Relaxed structures: amorphous Fe72B20W8

A learned potential made each cell by melting and quenching, and DFT then relaxed it at 0 K.

A cell of the glass, with its volume free (20 B, 72 Fe and 8 W atoms), relaxed in r2SCAN:
100
Lattice="10.2836 0 0 0 10.2836 0 0 0 10.2836" pbc="T T T"
Fe 10.227 4.47 0.024
Fe 8.103 3.265 0.095
Fe 8.605 8.224 0.102
Fe 2.749 9.538 0.188
Fe 6.613 6.855 0.292
Fe 0.307 9.619 0.321
Fe 5.498 9.39 0.406
Fe 8.007 0.389 0.463
B 10.246 6.61 0.478
Fe 5.816 3.782 0.617
W 3.685 1.57 0.695
B 1.57 0.807 1.099
Fe 3.428 4.342 1.113
Fe 1.744 7.673 1.13
Fe 1.542 2.91 1.366
B 5.072 5.617 1.389
Fe 4.026 7.409 1.396
Fe 8.439 5.855 1.637
B 9.15 9.468 1.803
Fe 1.162 5.535 1.919
B 7.628 4.088 2.008
Fe 9.938 1.083 2.121
Fe 7.317 2.202 2.166
Fe 7.269 8.669 2.165
Fe 5.726 0.573 2.314
Fe 9.86 7.603 2.345
Fe 3.429 9.803 2.493
W 9.76 3.531 2.594
B 7.96 0.289 2.666
B 5.26 8.86 2.691
Fe 1.064 9.477 2.67
Fe 5.925 6.897 2.82
Fe 4.065 2.648 2.882
Fe 5.808 4.378 2.909
Fe 1.957 1.445 3.188
Fe 3.79 5.611 3.183
Fe 9.951 5.706 3.815
Fe 1.867 7.367 3.755
Fe 9.225 9.405 3.887
W 1.883 4.139 3.955
Fe 7.92 7.161 4.031
B 0.295 0.559 4.111
Fe 8.79 1.684 4.127
Fe 7.82 4.236 4.182
Fe 6.304 2.131 4.329
Fe 4.26 7.979 4.369
B 9.887 7.542 4.644
Fe 6.888 9.86 4.566
W 4.328 0.618 4.651
B 2.841 2.292 4.889
Fe 4.381 3.584 5.033
Fe 2.008 9.807 5.095
W 5.966 5.666 5.186
Fe 0.925 1.898 5.41
Fe 3.41 6.001 5.444
W 9.922 3.935 5.629
Fe 1.052 6.179 5.743
B 8.588 8.509 5.655
B 2.511 7.913 5.845
B 6.229 3.469 6.016
Fe 6.541 7.872 6.037
Fe 9.404 0.287 6.093
Fe 8.803 6.229 6.168
Fe 7.996 2.312 6.267
B 7.638 4.463 6.37
Fe 0.389 8.421 6.356
Fe 2.258 3.823 6.585
Fe 4.39 9 6.649
Fe 2.941 1.335 6.864
W 5.569 1.437 6.934
B 1.025 0.422 6.989
Fe 7.308 9.921 6.972
Fe 4.613 4.595 7.102
B 4.934 6.786 7.23
Fe 2.695 6.632 7.601
Fe 0.148 2.268 7.669
Fe 6.852 5.97 7.737
Fe 2.212 9.181 7.746
Fe 8.567 8.009 7.752
Fe 0.605 5.163 7.87
Fe 8.756 4.047 8.127
Fe 6.44 3.485 8.265
B 2.935 4.707 8.373
Fe 9.862 10.004 8.442
Fe 8.055 1.449 8.525
Fe 6.147 8.165 8.575
B 6.315 0.067 8.767
Fe 4.22 0.178 8.754
Fe 4.079 2.892 8.847
Fe 0.633 7.626 8.963
B 7.829 9.543 8.957
Fe 1.772 0.952 9.054
Fe 8.858 6.142 9.237
Fe 3.798 7.91 9.214
Fe 1.784 3.346 9.3
W 4.79 5.605 9.366
B 7.12 5.002 9.563
Fe 6.009 1.66 9.977
Fe 2.079 5.839 9.97
Fe 10.038 1.886 10.112

A cell of the glass, with its volume free (20 B, 72 Fe and 8 W atoms), relaxed in r2SCAN:
100
Lattice="10.2937 0 0 0 10.2937 0 0 0 10.2937" pbc="T T T"
W 0.837 8.894 0.052
B 0.459 4.808 0.334
Fe 7.283 5.562 0.517
Fe 4.842 5.007 0.622
Fe 0.891 2.657 0.714
Fe 6.263 2.209 0.812
Fe 2.478 4.499 0.832
Fe 8.903 3.524 0.955
Fe 2.198 0.604 1.137
Fe 9.559 6.427 1.085
B 2.55 8.832 1.443
Fe 1.626 6.861 1.594
W 8.875 8.942 1.611
W 3.861 2.638 1.662
Fe 4.017 7.327 1.664
Fe 6.342 8.348 1.708
Fe 4.665 10.274 1.818
Fe 7.201 0.368 2.145
Fe 9.967 0.898 2.088
Fe 6.02 6.189 2.419
B 7.978 7.005 2.414
Fe 0.587 4.83 2.519
B 7.622 2.521 2.607
Fe 5.962 3.953 2.691
Fe 8.271 4.887 2.71
Fe 0.928 9.09 2.774
W 3.555 5.172 2.938
Fe 1.819 2.771 3.031
Fe 3.158 8.836 3.323
Fe 5.731 1.747 3.406
Fe 9.574 2.983 3.354
Fe 9.852 7.044 3.625
Fe 3.175 0.908 3.811
Fe 5.5 9.807 4.033
Fe 5.045 7.448 4.092
Fe 7.584 8.607 4.117
Fe 8.213 1.018 4.2
Fe 2.196 6.78 4.225
Fe 4.03 3.25 4.39
Fe 7.417 6.226 4.37
Fe 0.613 1.411 4.629
Fe 9.79 9.587 4.594
B 1.743 9.909 4.624
Fe 7.216 3.4 4.706
Fe 1.463 4.441 4.916
Fe 9.299 4.817 4.999
Fe 5.357 5.074 5.116
B 2.345 2.373 5.238
B 9.206 2.591 5.346
B 3.344 5.141 5.331
B 0.464 6.306 5.512
Fe 1.076 8.293 5.623
W 3.617 8.891 5.735
W 4.678 1.295 5.899
B 4.111 6.639 5.911
B 8.326 9.738 6.014
B 7.34 5.087 6.097
Fe 8.728 7.471 6.125
Fe 6.147 7.048 6.221
Fe 7.223 1.397 6.284
Fe 6.255 9.425 6.37
W 2.132 0.648 6.712
Fe 9.571 1.022 6.664
Fe 0.758 2.942 6.741
Fe 3.211 3.515 6.791
Fe 2.28 6.25 6.821
Fe 8.391 3.493 7.033
Fe 5.824 3.593 7.029
Fe 10.185 5.169 7.171
B 0.432 7.154 7.163
Fe 9.924 8.988 7.691
Fe 4.5 7.775 7.844
B 4.056 1.912 7.908
Fe 4.366 5.432 7.851
Fe 7.275 5.949 7.991
Fe 2.063 8.511 8.011
Fe 4.303 10.075 8.019
B 9.243 6.83 8.065
Fe 7.843 9.989 8.131
B 8.296 1.759 8.238
B 6.521 8.244 8.198
Fe 6.13 1.487 8.491
W 1.786 4.497 8.768
Fe 0.267 0.673 8.931
Fe 2.272 2.125 9.032
Fe 9.923 2.96 8.959
B 5.909 4.958 9.15
B 2.348 0.015 9.191
Fe 7.301 3.459 9.244
Fe 0.657 6.735 9.205
Fe 4.403 3.414 9.274
Fe 9.118 5.13 9.305
Fe 8.157 7.754 9.558
Fe 3.034 6.618 9.656
B 9.117 9.607 9.73
Fe 5.659 7.091 9.831
Fe 4.206 1.071 9.979
Fe 3.762 8.93 10.077
Fe 6.321 9.824 10.081
Fe 8.347 1.218 10.264

A cell of the glass, with its volume free (20 B, 72 Fe and 8 W atoms), relaxed in r2SCAN:
100
Lattice="10.3076 0 0 0 10.3076 0 0 0 10.3076" pbc="T T T"
Fe 2.98 1.241 0.119
Fe 2.261 3.619 0.173
W 1.04 10.053 0.207
Fe 3.777 9.368 0.296
Fe 4.947 2.368 0.482
Fe 6.222 0.075 0.568
W 7.406 2.647 0.568
Fe 7.45 5.238 0.574
Fe 8.677 10.282 0.559
Fe 1.208 5.848 0.743
Fe 5.268 6.346 0.747
Fe 9.665 3.817 0.769
B 4.219 4.352 0.766
B 3.382 7.236 0.828
B 9.445 5.789 0.935
W 9.839 7.905 0.853
Fe 7.21 7.917 1.267
Fe 0.97 2.112 1.618
Fe 2.078 8.321 2.052
Fe 3.524 2.818 2.227
Fe 5.753 4.365 2.182
Fe 4.471 0.438 2.283
Fe 8.9 1.595 2.286
Fe 3.323 5.633 2.304
B 10.138 5.054 2.37
W 4.793 8.256 2.408
Fe 10.158 9.882 2.522
Fe 2.191 0.426 2.566
Fe 6.285 1.964 2.586
Fe 8.437 6.254 2.642
Fe 7.196 9.988 2.73
B 10.031 3.368 2.783
B 8.788 8.296 2.843
Fe 8.059 3.812 3.037
Fe 1.62 4.071 3.119
Fe 0.755 6.769 3.247
Fe 6.955 7.801 3.828
B 3.736 4.024 3.92
Fe 4.823 1.59 4.433
W 10.265 1.889 4.37
Fe 4.718 5.849 4.376
Fe 1.082 9.496 4.449
Fe 2.537 2.154 4.541
Fe 6.021 3.585 4.472
Fe 9.956 4.9 4.481
Fe 2.844 7.528 4.468
Fe 8.763 9.546 4.548
Fe 3.532 9.794 4.475
B 4.923 7.964 4.592
W 7.679 1.489 4.734
Fe 7.351 5.548 4.709
Fe 9.265 7.249 4.904
Fe 2.292 5.264 5.177
B 1.007 7.003 5.342
W 5.973 9.818 5.392
Fe 8.237 3.6 5.797
B 7.602 8.357 5.772
B 5.759 4.929 5.947
B 9.738 0.342 5.968
Fe 4.155 3.562 6.007
Fe 6.033 7.012 6.134
Fe 0.858 3.452 6.233
B 8.794 5.582 6.183
B 2.356 9.187 6.155
Fe 1.396 0.743 6.345
Fe 0.268 8.675 6.505
Fe 3.797 0.792 6.594
Fe 4.207 8.45 6.596
B 2.587 2.474 6.737
Fe 6.268 2.134 6.867
Fe 0.304 5.913 6.941
Fe 7.999 10.089 6.93
Fe 9.428 2.064 7.183
Fe 2.296 7.142 7.216
B 9.355 4.326 7.335
Fe 8.391 7.328 7.282
B 6.543 8.588 7.34
Fe 7.135 5.14 7.419
Fe 4.443 5.704 7.356
Fe 2.433 4.433 7.766
Fe 2.525 9.663 8.292
Fe 10.036 10.271 8.26
Fe 4.068 2.491 8.359
W 5.357 10.193 8.423
Fe 1.589 1.881 8.459
Fe 8.056 3.442 8.697
Fe 10.305 7.907 8.694
B 1.242 6.037 8.821
Fe 7.761 0.992 8.865
Fe 0.366 3.998 8.858
Fe 4.274 7.688 8.898
Fe 6.495 6.802 8.988
B 6.054 2.068 9.061
Fe 9.088 5.804 9.153
Fe 7.814 8.785 9.236
Fe 5.629 4.287 9.409
Fe 3.327 5.643 9.637
Fe 9.846 1.865 9.819
Fe 1.984 7.786 9.794
B 5.735 8.457 10.205

A cell of the glass, with its volume free (20 B, 72 Fe and 8 W atoms), relaxed in r2SCAN:
100
Lattice="10.3039 0 0 0 10.3039 0 0 0 10.3039" pbc="T T T"
B 3.743 4.879 0.221
Fe 1.731 5.502 0.15
Fe 8.692 9.451 0.158
Fe 6.892 7.795 0.483
W 2.379 8.138 0.504
Fe 6.39 2.506 0.63
W 3.54 2.754 0.637
Fe 1.907 0.415 0.658
Fe 7.06 5.33 0.747
Fe 10.125 7.3 0.78
Fe 4.716 6.456 0.953
Fe 0.859 2.692 1.067
Fe 9.005 1.422 1.299
Fe 6.773 0.239 1.512
Fe 8.485 3.733 1.792
Fe 0.215 9.298 1.902
Fe 0.279 4.827 2.032
Fe 5.243 3.982 2.118
Fe 5.179 8.53 2.134
B 2.531 1.619 2.309
Fe 2.82 4.951 2.282
B 6.468 6.69 2.283
B 3.416 7.414 2.306
Fe 4.7 1.087 2.35
Fe 8.649 6.248 2.445
Fe 7.839 8.518 2.492
Fe 2.899 9.647 2.703
Fe 1.425 7.135 2.761
Fe 7.081 2.123 2.975
B 3.612 2.919 2.969
Fe 0.877 0.749 3.281
Fe 8.659 0.154 3.413
Fe 6.947 4.872 3.406
Fe 4.702 6.154 3.45
Fe 9.769 2.629 3.515
B 8.98 4.484 3.729
B 1.253 8.904 3.833
Fe 1.651 3.404 3.886
Fe 6.114 10.024 3.851
Fe 9.623 7.844 3.974
Fe 0.464 5.468 4.245
B 2.529 5.896 4.215
Fe 2.975 1.516 4.333
Fe 6.605 7.417 4.266
Fe 3.646 8.099 4.355
B 4.193 10.272 4.566
Fe 5.26 2.194 4.694
Fe 3.756 4.149 4.732
B 7.249 1.142 4.76
B 0.883 1.743 5.122
Fe 7.609 3.249 5.268
Fe 8.451 5.764 5.273
Fe 5.865 5.094 5.398
Fe 7.871 9.135 5.436
Fe 10.29 9.607 5.366
Fe 9.127 1.298 5.474
B 3.631 6.216 5.457
Fe 1.377 7.423 5.47
Fe 2.296 9.83 5.47
Fe 10.213 3.699 5.846
B 5.065 7.101 5.758
Fe 5.336 9.118 5.915
B 0.121 5.879 6.218
Fe 2.274 2.752 6.383
Fe 2.109 5.148 6.509
Fe 3.871 0.732 6.648
Fe 6.989 7.008 6.767
Fe 9.543 7.656 6.82
W 6.643 0.985 6.862
Fe 3.186 7.826 6.939
Fe 0.861 0.882 7.116
B 1.064 8.895 7.125
W 4.726 3.079 7.177
Fe 4.613 5.631 7.24
Fe 6.987 4.299 7.42
W 8.795 2.386 7.609
B 5.133 7.767 7.614
Fe 9.15 5.21 7.673
W 9.029 9.959 7.68
B 4.742 9.563 7.797
Fe 1.04 6.785 8.29
Fe 6.761 8.989 8.281
Fe 0.623 3.631 8.485
Fe 2.669 9.608 8.48
B 6.54 2.554 8.591
Fe 2.985 4.237 8.677
W 2.457 1.827 8.801
Fe 6.072 6.559 9.001
Fe 8.575 7.338 9.046
B 7.703 5.293 9.124
Fe 3.567 6.585 9.064
W 4.958 0.994 9.274
Fe 0.462 9.026 9.257
Fe 7.588 0.968 9.456
Fe 10.244 1.196 9.512
Fe 5.497 4.286 9.505
Fe 4.637 8.661 9.674
Fe 8.35 3.344 9.753
Fe 9.638 5.223 10.131
B 6.406 9.657 10.126
